Relaxed surfaces of CsAgUTeS2 (Cmcm)

Miller indices refer to the conventional cell with roughly a = 4.2 Å, b = 16.6 Å, c = 11.2 Å. A slab's termination, or an adsorbate's site, needn't be the most stable one. Unless it was free, the lattice is the bulk crystal's, which may come from another functional.

A (010) slab (4 Ag, 4 Cs, 8 S, 4 Te and 4 U atoms, net moment 8 μB), relaxed in r2SCAN:
24
Lattice="4.1844 0 0 0 11.2715 0 0 0 32.1672" pbc="T T F"
Cs 0 2.818 8.493
S 2.092 0.687 10.25
S 2.092 4.949 10.25
Te 0 8.454 10.456
Ag 2.092 2.818 11.586
U 0 5.675 11.924
U 0 11.232 11.924
Ag 2.092 8.454 12.253
Te 0 2.818 13.356
S 2.092 6.309 13.58
S 2.092 10.598 13.58
Cs 0 8.454 15.648
Cs 2.092 2.818 16.52
S 0 0.673 18.587
S 0 4.962 18.587
Te 2.092 8.454 18.811
Ag 0 2.818 19.914
U 2.092 0.039 20.243
U 2.092 5.597 20.243
Ag 0 8.454 20.581
Te 2.092 2.818 21.712
S 0 6.322 21.918
S 0 10.585 21.918
Cs 2.092 8.454 23.674

A (011) slab (6 Ag, 6 Cs, 12 S, 6 Te and 6 U atoms, net moment 12.4 μB), relaxed in r2SCAN:
36
Lattice="4.1844 0 0 0 20.0751 0 0 0 30.8203" pbc="T T F"
Ag 0 1.692 8.294
Te 2.092 3.207 8.956
S 0 19.553 9.346
S 2.092 8.696 10.296
U 2.092 0.562 10.636
S 2.092 12.148 10.597
U 0 10.421 10.756
Cs 0 5.674 10.997
Cs 0 14.905 11.416
S 0 1.601 12.112
Te 2.092 17.959 12.269
Ag 2.092 8.585 12.831
Ag 0 19.458 13.31
Te 0 10.18 13.788
S 2.092 6.342 13.959
Cs 2.092 2.218 14.935
S 0 15.66 14.998
U 0 7.418 15.41
U 2.092 17.456 15.41
S 0 19.251 15.822
Cs 2.092 12.618 15.886
S 2.092 8.494 16.861
Te 0 4.656 17.033
Ag 0 15.453 17.51
Ag 2.092 6.25 17.989
Te 2.092 16.952 18.552
S 0 13.235 18.708
Cs 0 20.006 19.404
Cs 0 9.162 19.823
U 0 4.414 20.064
S 2.092 2.688 20.224
U 2.092 14.274 20.184
S 2.092 6.14 20.524
S 0 15.358 21.474
Te 2.092 11.629 21.865
Ag 0 13.144 22.527

A (130) slab (8 Ag, 8 Cs, 16 S, 8 Te and 8 U atoms, net moment 16 μB), relaxed in r2SCAN with the first 18 atoms held:
48
Lattice="10.4109 0 0 0 11.2715 0 0 0 29.2509" pbc="T T F"
S 5.435 0.649 12.293
S 5.435 4.987 12.293
U 2.843 0 12.956
U 2.843 5.636 12.956
S 0.251 6.285 13.62
S 0.251 10.622 13.62
Te 3.963 8.454 13.803
Cs 7.747 8.454 14.04
Ag 1.262 8.454 14.384
Ag 1.901 2.818 14.867
Cs 5.827 2.818 15.211
Te 9.611 2.818 15.448
S 2.912 0.649 15.631
S 2.912 4.987 15.631
U 0.32 0 16.295
U 0.32 5.636 16.295
S 8.139 6.285 16.958
S 8.139 10.622 16.958
Cs 0.426 2.818 8.528
Te 4.312 2.818 8.529
Ag 7.021 2.818 8.709
S 7.892 0.613 9.217
S 7.892 5.022 9.217
U 5.42 0.067 9.723
U 5.42 5.569 9.723
Te 6.41 8.454 9.763
S 2.846 6.254 10.305
Cs 10.29 8.454 10.339
S 2.846 10.654 10.305
Ag 3.899 8.454 10.988
Ag 4.449 2.818 11.375
Cs 8.407 2.818 11.99
Te 1.771 2.818 12.086
Te 1.392 8.454 17.165
Cs 5.167 8.454 17.261
Ag 9.125 8.454 17.876
Ag 9.675 2.818 18.263
S 0.317 0.618 18.946
Cs 3.283 2.818 18.911
S 0.317 5.018 18.946
Te 7.164 2.818 19.488
U 8.154 5.703 19.528
U 8.154 11.205 19.528
S 5.682 6.249 20.034
S 5.682 10.658 20.034
Ag 6.553 8.454 20.542
Cs 2.736 8.454 20.723
Te 9.262 8.454 20.722

A (110) slab (6 Ag, 6 Cs, 12 S, 6 Te and 6 U atoms, net moment 12 μB), relaxed in r2SCAN:
36
Lattice="8.5655 0 0 0 11.2715 0 0 0 28.3573" pbc="T T F"
Cs 2.748 8.454 8.503
Ag 0.411 2.818 8.788
S 1.223 0.499 9.024
S 1.223 5.136 9.024
Te 7.529 8.454 9.148
Te 6.309 2.818 9.52
U 7.601 0.083 10.255
U 7.601 5.552 10.255
Cs 2.947 2.818 11.132
S 5.402 6.153 11.753
Ag 6.562 8.454 11.786
S 5.402 10.754 11.753
Ag 7.319 2.818 12.207
S 0.095 0.686 12.65
S 0.095 4.95 12.65
Cs 2.896 8.454 13.083
Te 5.205 2.818 14.074
U 6.521 0 14.179
U 6.521 5.636 14.179
Te 7.837 8.454 14.283
Cs 1.581 2.818 15.275
S 4.383 6.322 15.708
S 4.383 10.585 15.708
Ag 5.724 8.454 16.151
S 7.641 0.517 16.605
Ag 6.481 2.818 16.571
S 7.641 5.118 16.605
Cs 1.531 8.454 17.225
U 5.441 5.719 18.102
U 5.441 11.188 18.102
Te 6.734 8.454 18.837
Te 5.514 2.818 19.21
S 3.255 6.135 19.333
S 3.255 10.772 19.333
Ag 4.067 8.454 19.57
Cs 1.729 2.818 19.854

A (133) slab (10 Ag, 10 Cs, 20 S, 10 Te and 10 U atoms, net moment 20 μB), relaxed in r2SCAN with the first 26 atoms held:
60
Lattice="10.4109 0 0 -2.8428 15.0782 0 0 0 30.4173" pbc="T T F"
Cs -0.142 1.165 12.44
Ag 3.785 0.936 12.697
S 7.819 12.683 13.181
S 7.957 4.917 13.437
U 5.365 3.991 13.502
S 2.774 3.065 13.567
S 0.069 10.377 13.822
Ag 6.946 7.046 14.306
Cs 0.462 6.817 14.563
Te 4.245 6.66 14.741
U 7.888 10.421 14.749
Te 1.12 14.183 14.758
Cs 4.904 14.026 14.935
Ag -1.581 13.797 15.193
S 5.296 10.466 15.677
S 5.435 2.7 15.932
U 2.843 1.774 15.997
S 0.251 0.847 16.062
S 7.957 8.16 16.318
Ag 4.424 4.828 16.802
Cs 8.35 4.6 17.059
Te 1.723 4.442 17.236
U 5.365 8.204 17.245
Te -1.403 11.966 17.254
Cs 2.381 11.808 17.431
Ag 6.307 11.579 17.688
S 4.772 1.76 8.455
Te 8.929 3.796 9.399
Cs 2.279 3.984 9.788
U 2.196 14.89 9.938
Ag 6.328 3.099 9.956
S -0.3 14.83 10.807
S 2.171 12.401 10.902
S 5.358 5.213 11.124
U 7.994 6.045 11.05
S 0.057 6.916 11.06
Cs 3.053 8.924 11.628
Ag -0.858 8.933 12.051
Te 6.487 1.276 12.161
Te 6.856 8.917 12.16
U -0.014 12.666 12.406
S 2.748 8.079 18.264
S 2.907 0.459 18.382
S 5.225 13.77 18.467
U -2.573 14.734 18.546
S 5.575 5.925 18.747
Ag 2.05 2.611 19.361
Cs 6.032 1.849 19.559
U 3.106 5.795 19.583
Te 9.761 2.307 19.823
Te 6.321 9.71 19.856
Ag 3.611 9.611 19.956
Cs -0.551 10.565 20.714
U 5.141 12.534 20.849
S 2.696 11.647 20.882
S 7.76 13.423 20.933
S 3.429 3.819 21.09
Ag 9.099 0.425 21.577
Cs 3.04 0.326 22.185
Te 4.052 14.573 22.752

A (133) slab (16 Ag, 16 Cs, 32 S, 16 Te and 16 U atoms, net moment 32 μB), relaxed in r2SCAN with the first 25 atoms held:
96
Lattice="10.4109 0 0 -2.8428 15.0782 0 0 0 37.9041" pbc="T T F"
S 7.957 8.16 16.318
Ag 4.424 4.828 16.802
Cs 8.35 4.6 17.059
Te 1.723 4.442 17.236
U 5.365 8.204 17.245
Te -1.403 11.966 17.254
Cs 2.381 11.808 17.431
Ag 6.307 11.579 17.688
S 2.774 8.248 18.172
S 2.912 0.482 18.428
U -2.523 14.634 18.493
S 5.296 13.708 18.558
S 5.435 5.942 18.813
Ag 1.901 2.611 19.297
Cs 5.827 2.382 19.555
Te 9.611 2.225 19.732
U 2.843 5.987 19.741
Te 6.486 9.748 19.749
Cs -0.142 9.591 19.926
Ag 3.785 9.362 20.184
S 0.251 6.031 20.668
S -2.453 13.343 20.923
U 5.365 12.417 20.988
S 2.774 11.491 21.053
S 2.912 3.725 21.309
S 4.759 1.861 8.45
Te 8.984 3.861 9.319
Cs 2.366 4.16 9.745
U 2.072 14.964 9.916
Ag 6.417 3.085 9.954
S 2.048 12.463 10.828
S -0.4 14.953 10.867
S 5.487 5.215 11.144
U 8.127 5.986 11.165
S 0.195 6.828 11.246
Cs 3.108 9.091 11.785
Te 6.448 1.229 12.134
Ag -0.755 8.888 12.108
Te 6.954 8.883 12.112
Cs -0.25 1.788 12.385
U -0.067 12.758 12.42
Ag 3.718 1.014 12.745
S 7.797 12.679 13.23
U 5.418 3.972 13.489
S 2.804 3.148 13.618
S 8.043 4.771 13.571
S 0.118 10.453 13.791
Ag 7.062 7.053 14.232
Te 4.343 6.686 14.716
U 7.896 10.393 14.733
Cs 0.611 6.908 14.765
Te 1.118 14.223 14.798
Cs 4.946 14.097 14.938
Ag -1.624 13.84 15.229
S 5.326 10.451 15.668
S 5.439 2.693 15.928
U 2.841 1.813 16.014
S 0.253 0.887 16.103
Ag 9.829 0.39 21.802
Cs 3.299 0.151 22.067
Te 7.117 0.001 22.238
U 0.315 3.788 22.247
Te 3.891 7.515 22.238
Cs 7.685 7.314 22.368
Ag 1.167 7.175 22.716
S 8.117 3.74 23.158
S 5.406 11.044 23.373
S 0.188 9.356 23.54
U 2.796 10.171 23.497
S 0.423 1.535 23.794
Ag 4.494 13.186 24.238
Cs -2.026 12.71 24.443
Cs 4.935 4.824 24.55
U 8.274 1.541 24.721
Te 1.236 5.362 24.808
Te 1.752 12.881 24.781
Ag 8.945 4.888 25.244
S 5.61 1.364 25.671
S 7.947 7.158 25.885
S 2.793 8.885 25.885
U 0.145 8.12 26.041
S 5.647 14.324 26.177
Ag 1.988 11.051 26.889
Cs 5.951 10.209 27.015
U 3.177 14.223 27.059
Ag 6.354 2.985 27.33
Te 9.067 3.062 27.397
Te -0.71 10.758 27.4
S 5.364 5.047 28.093
Cs 2.15 3.997 28.28
U 7.805 5.906 28.251
S 0.018 6.786 28.407
S 3.433 12.248 28.579
Ag -1.476 8.845 29.087
Cs 2.887 8.788 29.68
Te 6.706 7.895 30.205

A (131) slab (8 Ag, 8 Cs, 16 S, 8 Te and 8 U atoms, net moment 16 μB), relaxed in r2SCAN with the first 17 atoms held:
48
Lattice="10.4109 0 0 2.5227 11.7555 0 0 0 28.9729" pbc="T T F"
Cs 10.269 5.902 12.198
S 2.774 8.1 12.412
Ag 3.785 5.804 12.529
S 5.435 2.126 12.739
U 2.843 2.56 13.56
S 10.662 2.993 14.381
Ag 4.424 11.071 14.592
S 5.435 8.774 14.709
Cs 8.35 10.973 14.922
Te 12.134 10.905 15.149
Te 3.963 5.021 15.172
U 2.843 7.963 15.161
Cs 7.747 4.954 15.399
S 10.662 7.152 15.613
Ag 1.262 4.856 15.73
S 2.912 1.178 15.94
U 10.731 1.611 16.761
Te 9.19 7.228 8.027
Te 4.416 1.122 8.562
Ag 7.123 1.199 8.728
Cs 2.309 8.108 8.721
S 10.613 10.743 8.684
Cs 0.642 2.14 8.763
U 8.183 9.9 8.969
S 5.589 9.02 9.311
Ag 7.049 6.86 9.551
S 7.906 3.203 9.855
U 5.441 3.45 10.491
S 2.825 3.928 11.163
Ag 4.467 0.291 11.262
S 8.039 9.749 11.658
Te 1.78 0.121 11.918
Cs 8.459 0.337 11.912
Te 6.489 5.939 11.995
U 5.423 8.916 11.965
S 8.108 2.007 17.336
Ag 12.156 10.102 17.838
S 2.771 7.793 17.904
U 10.561 7.053 18.218
Cs 5.768 9.698 18.319
Te 1.152 4.12 18.525
S 8.096 6.439 18.495
Cs 4.991 4.62 19.018
Te 9.6 9.938 19.026
S 0.381 0.247 19.096
Ag 8.846 4.117 19.106
U 8.298 0.906 19.673
S 7.49 2.916 20.89

A (023) slab (8 Ag, 8 Cs, 16 S, 8 Te and 8 U atoms, net moment 16.4 μB), relaxed in r2SCAN with the first 20 atoms held:
48
Lattice="4.1844 0 0 2.0922 27.349 0 0 0 30.666" pbc="T T F"
S 4.184 18.594 12.543
U 2.092 20.381 12.639
S 4.184 22.168 12.735
Te 2.092 0.482 12.916
S 2.092 9.238 13.072
Ag 4.184 2.126 13.66
Cs 2.092 15.811 13.665
U 4.184 10.49 14.351
Cs 2.092 5.169 15.036
Ag 4.184 18.855 15.041
S 2.092 11.742 15.63
Te 2.092 20.499 15.785
S 2.092 26.162 15.966
U 2.092 0.6 16.062
S 4.184 2.387 16.158
Te 4.184 8.05 16.339
S 4.184 16.806 16.495
Ag 2.092 9.694 17.083
Cs 4.184 23.379 17.088
U 2.092 18.058 17.774
Ag 4.187 3.606 8.392
Te 2.095 5.215 8.791
S 2.092 14.394 8.839
S 2.092 10.933 9.085
Cs 4.184 17.243 9.154
U 4.184 12.711 9.269
Te 2.092 20.349 9.331
S 4.181 1.593 9.794
Cs 4.185 8.051 10.299
Ag 4.184 21.576 10.368
U 2.09 2.896 10.89
Ag 2.092 11.254 11.599
Cs 2.092 24.918 11.889
S 4.182 4.154 12.181
Te 4.184 12.962 12.304
Cs 4.185 12.897 18.405
Ag 2.092 26.385 18.464
S 4.184 19.345 18.874
Te 2.091 0.672 19.272
U 4.184 8.251 19.39
S 2.091 10.024 19.596
Cs 4.184 3.745 19.702
S 2.092 6.555 19.798
Te 2.093 15.735 19.871
S 2.093 24.312 19.899
Ag 4.185 17.339 20.281
U 4.185 25.599 21.158
S 2.093 26.315 22.588

A (001) slab (4 Ag, 4 Cs, 8 S, 4 Te and 4 U atoms, net moment 8.1 μB), relaxed in r2SCAN with the first 6 atoms held:
24
Lattice="4.1844 0 0 0 16.6122 0 0 0 27.6515" pbc="T T F"
Ag 2.092 0.4 13.826
Cs 0 3.741 13.826
Te 2.092 6.902 13.826
Ag 0 8.706 13.826
Cs 2.092 12.047 13.826
Te 0 15.208 13.826
Te 2.092 9.498 8.079
Ag 0 7.873 8.401
Cs 0 12.477 9.06
S 2.092 15.165 10.065
S 0 6.631 10.511
U 2.092 8.259 10.955
U 0 16.575 11.094
S 2.092 1.673 11.632
S 0 9.955 11.633
S 2.092 1.649 16.019
S 0 9.979 16.02
U 2.092 8.269 16.558
U 0 16.565 16.697
S 2.092 14.937 17.141
S 0 6.859 17.586
Cs 2.092 4.171 18.592
Ag 2.092 16.179 19.251
Te 0 1.192 19.573
